Relaxed structures from a DFT study of these cases:
- pseudomorphic Nb on bare cubic TaN(100)
- Nb (Im-3m)

They can include metastable forms and reference structures, such as a clean host or a free molecule. Learned potentials proposed many of the starting structures, and made any amorphous part.

Whole layers (N3NbTa3, net moment 0.2 μB), relaxed in r2SCAN+rVV10 with the first 2 atoms held:
7
Lattice="3.1022 0 0 0 3.1022 0 0 0 26.5" pbc="T T F"
Ta 0 0 2
N 1.551 1.551 2
Ta 1.551 1.551 4.115
N 0 0 4.235
N 1.551 1.551 6.324
Ta 0 0 6.532
Nb 1.551 1.551 8.473

Whole layers (N3NbTa3, net moment 0.1 μB), relaxed in r2SCAN+rVV10 with the first 2 atoms held:
7
Lattice="3.1022 0 0 0 3.1022 0 0 0 26.5" pbc="T T F"
Ta 0 0 2
N 1.551 1.551 2
N 0 0 4.163
Ta 1.551 1.551 4.17
N 1.551 1.551 6.333
Ta 0 0 6.918
Nb 0 0 9.453

Whole layers (N3NbTa3), relaxed in r2SCAN+rVV10 with the first 2 atoms held:
7
Lattice="3.1022 0 0 0 3.1022 0 0 0 26.5" pbc="T T F"
Ta 0 0 2
N 1.551 1.551 2
N 0 0 4.024
Ta 1.551 1.551 4.296
Ta 0 0 6.384
N 1.551 1.551 7.12
Nb 0 1.551 8.672

Whole layers (N3NbTa3), relaxed in PBEsol with the first 2 atoms held:
7
Lattice="3.1022 0 0 0 3.1022 0 0 0 26.5" pbc="T T F"
Ta 0 0 2
N 1.551 1.551 2
Ta 1.551 1.551 4.123
N 0 0 4.188
N 1.551 1.551 6.321
Ta 0 0 6.441
Nb 1.551 1.551 8.415

Whole layers (N3NbTa3), relaxed in rev-vdW-DF2 with the first 2 atoms held:
7
Lattice="3.1022 0 0 0 3.1022 0 0 0 26.5" pbc="T T F"
Ta 0 0 2
N 1.551 1.551 2
Ta 1.551 1.551 4.138
N 0 0 4.228
N 1.551 1.551 6.362
Ta 0 0 6.518
Nb 1.551 1.551 8.495

Whole layers (N3NbTa3), relaxed in RPBE with the first 2 atoms held:
7
Lattice="3.1022 0 0 0 3.1022 0 0 0 26.5" pbc="T T F"
Ta 0 0 2
N 1.551 1.551 2
Ta 1.551 1.551 4.151
N 0 0 4.28
N 1.551 1.551 6.424
Ta 0 0 6.609
Nb 1.551 1.551 8.597

Whole layers (N3Nb2Ta3), relaxed in r2SCAN+rVV10 with the first 2 atoms held:
8
Lattice="3.1022 0 0 0 3.1022 0 0 0 26.5" pbc="T T F"
Ta 0 0 2
N 1.551 1.551 2
N 0 0 4.033
Ta 1.551 1.551 4.292
Ta 0 0 6.389
N 1.551 1.551 7.17
Nb 0 1.551 8.813
Nb 1.551 0 10.777

Whole layers (N3Nb2Ta3, net moment 1 μB), relaxed in r2SCAN+rVV10 with the first 2 atoms held:
8
Lattice="3.1022 0 0 0 3.1022 0 0 0 26.5" pbc="T T F"
Ta 0 0 2
N 1.551 1.551 2
N 0 0 4.205
Ta 1.551 1.551 4.155
N 1.551 1.551 6.317
Ta 0 0 6.849
Nb 0 0 9.478
Nb 1.551 1.551 11.358

Whole layers (N3Nb2Ta3), relaxed in PBEsol with the first 2 atoms held:
8
Lattice="3.1022 0 0 0 3.1022 0 0 0 26.5" pbc="T T F"
Ta 0 0 2
N 1.551 1.551 2
Ta 1.551 1.551 4.12
N 0 0 4.224
N 1.551 1.551 6.28
Ta 0 0 6.541
Nb 1.551 1.551 8.47
Nb 0 0 10.14

Whole layers (N3Nb2Ta3), relaxed in rev-vdW-DF2 with the first 2 atoms held:
8
Lattice="3.1022 0 0 0 3.1022 0 0 0 26.5" pbc="T T F"
Ta 0 0 2
N 1.551 1.551 2
Ta 1.551 1.551 4.139
N 0 0 4.269
N 1.551 1.551 6.324
Ta 0 0 6.616
Nb 1.551 1.551 8.555
Nb 0 0 10.269

Whole layers (N3Nb2Ta3), relaxed in RPBE with the first 2 atoms held:
8
Lattice="3.1022 0 0 0 3.1022 0 0 0 26.5" pbc="T T F"
Ta 0 0 2
N 1.551 1.551 2
Ta 1.551 1.551 4.157
N 0 0 4.317
N 1.551 1.551 6.385
Ta 0 0 6.7
Nb 1.551 1.551 8.668
Nb 0 0 10.445

Whole layers (N3Nb2Ta3), relaxed in RPBE with the first 2 atoms held:
8
Lattice="3.1022 0 0 0 3.1022 0 0 0 26.5" pbc="T T F"
Ta 0 0 2
N 1.551 1.551 2
Ta 1.56 1.555 4.154
N 0.005 0 4.324
N 1.548 1.543 6.4
Ta 3.096 3.091 6.694
Nb 1.606 1.596 8.708
Nb 0.25 0.225 10.54

Whole layers (N3Nb2Ta3, net moment 0.3 μB), relaxed in r2SCAN+rVV10 with the first 2 atoms held:
8
Lattice="3.1022 0 0 0 3.1022 0 0 0 26.5" pbc="T T F"
Ta 0 0 2
N 1.551 1.551 2
Ta 1.591 1.572 4.118
N 0.044 0.023 4.263
N 1.593 1.573 6.289
Ta 0.04 0.021 6.628
Nb 1.599 1.576 8.528
Nb 0.058 0.029 10.233

Whole layers (N3Nb3Ta3), relaxed in r2SCAN+rVV10 with the first 2 atoms held:
9
Lattice="3.1022 0 0 0 3.1022 0 0 0 26.5" pbc="T T F"
Ta 0 0 2
N 1.551 1.551 2
N 0 0 4.04
Ta 1.551 1.552 4.283
Ta 0 0 6.361
N 1.551 1.551 7.092
Nb 0 1.551 8.818
Nb 1.551 0 10.684
Nb 0 1.552 12.298

Whole layers (N3Nb3Ta3), relaxed in PBEsol with the first 2 atoms held:
9
Lattice="3.1022 0 0 0 3.1022 0 0 0 26.5" pbc="T T F"
Ta 0 0 2
N 1.551 1.551 2
Ta 1.552 1.552 4.123
N 0 0 4.215
N 1.554 1.554 6.302
Ta 0.003 0.003 6.535
Nb 1.555 1.555 8.497
Nb 0.005 0.005 10.166
Nb 1.558 1.558 11.768

Whole layers (N3Nb3Ta3), relaxed in rev-vdW-DF2 with the first 2 atoms held:
9
Lattice="3.1022 0 0 0 3.1022 0 0 0 26.5" pbc="T T F"
Ta 0 0 2
N 1.551 1.551 2
Ta 1.551 1.551 4.141
N 0 0 4.258
N 1.551 1.551 6.341
Ta 0 0 6.618
Nb 1.552 1.552 8.575
Nb 0.001 0.001 10.274
Nb 1.552 1.552 11.922

Whole layers (N3Nb3Ta3), relaxed in RPBE with the first 2 atoms held:
9
Lattice="3.1022 0 0 0 3.1022 0 0 0 26.5" pbc="T T F"
Ta 0 0 2
N 1.551 1.551 2
Ta 1.169 1.169 4.258
N 2.705 2.705 4.742
N 1.157 1.157 6.619
Ta 2.713 2.713 6.963
Nb 1.147 1.147 8.965
Nb 2.682 2.682 10.698
Nb 1.108 1.108 12.375

Whole layers (N3Nb3Ta3, net moment 0.2 μB), relaxed in r2SCAN+rVV10 with the first 2 atoms held:
9
Lattice="3.1022 0 0 0 3.1022 0 0 0 26.5" pbc="T T F"
Ta 0 0 2
N 1.551 1.551 2
Ta 1.522 1.522 4.12
N 3.071 3.071 4.255
N 1.519 1.519 6.308
Ta 3.071 3.071 6.629
Nb 1.518 1.518 8.552
Nb 3.069 3.069 10.246
Nb 1.516 1.516 11.903

Whole layers (N3Nb3Ta3, net moment 0.3 μB), relaxed in r2SCAN+rVV10 with the first 2 atoms held:
9
Lattice="3.1022 0 0 0 3.1022 0 0 0 26.5" pbc="T T F"
Ta 0 0 2
N 1.551 1.551 2
Ta 1.545 1.545 4.12
N 3.096 3.096 4.254
N 1.545 1.545 6.308
Ta 3.096 3.096 6.629
Nb 1.545 1.545 8.553
Nb 3.096 3.096 10.246
Nb 1.544 1.544 11.903

Whole layers (N3Nb3Ta3), relaxed in r2SCAN+rVV10 with the first 2 atoms held:
9
Lattice="3.1022 0 0 0 3.1022 0 0 0 26.5" pbc="T T F"
Ta 0 0 2
N 1.551 1.551 2
Ta 1.175 1.175 4.103
N 2.713 2.713 4.377
N 1.18 1.18 6.332
Ta 2.741 2.741 6.663
Nb 1.166 1.166 8.605
Nb 2.699 2.699 10.291
Nb 1.125 1.125 11.927
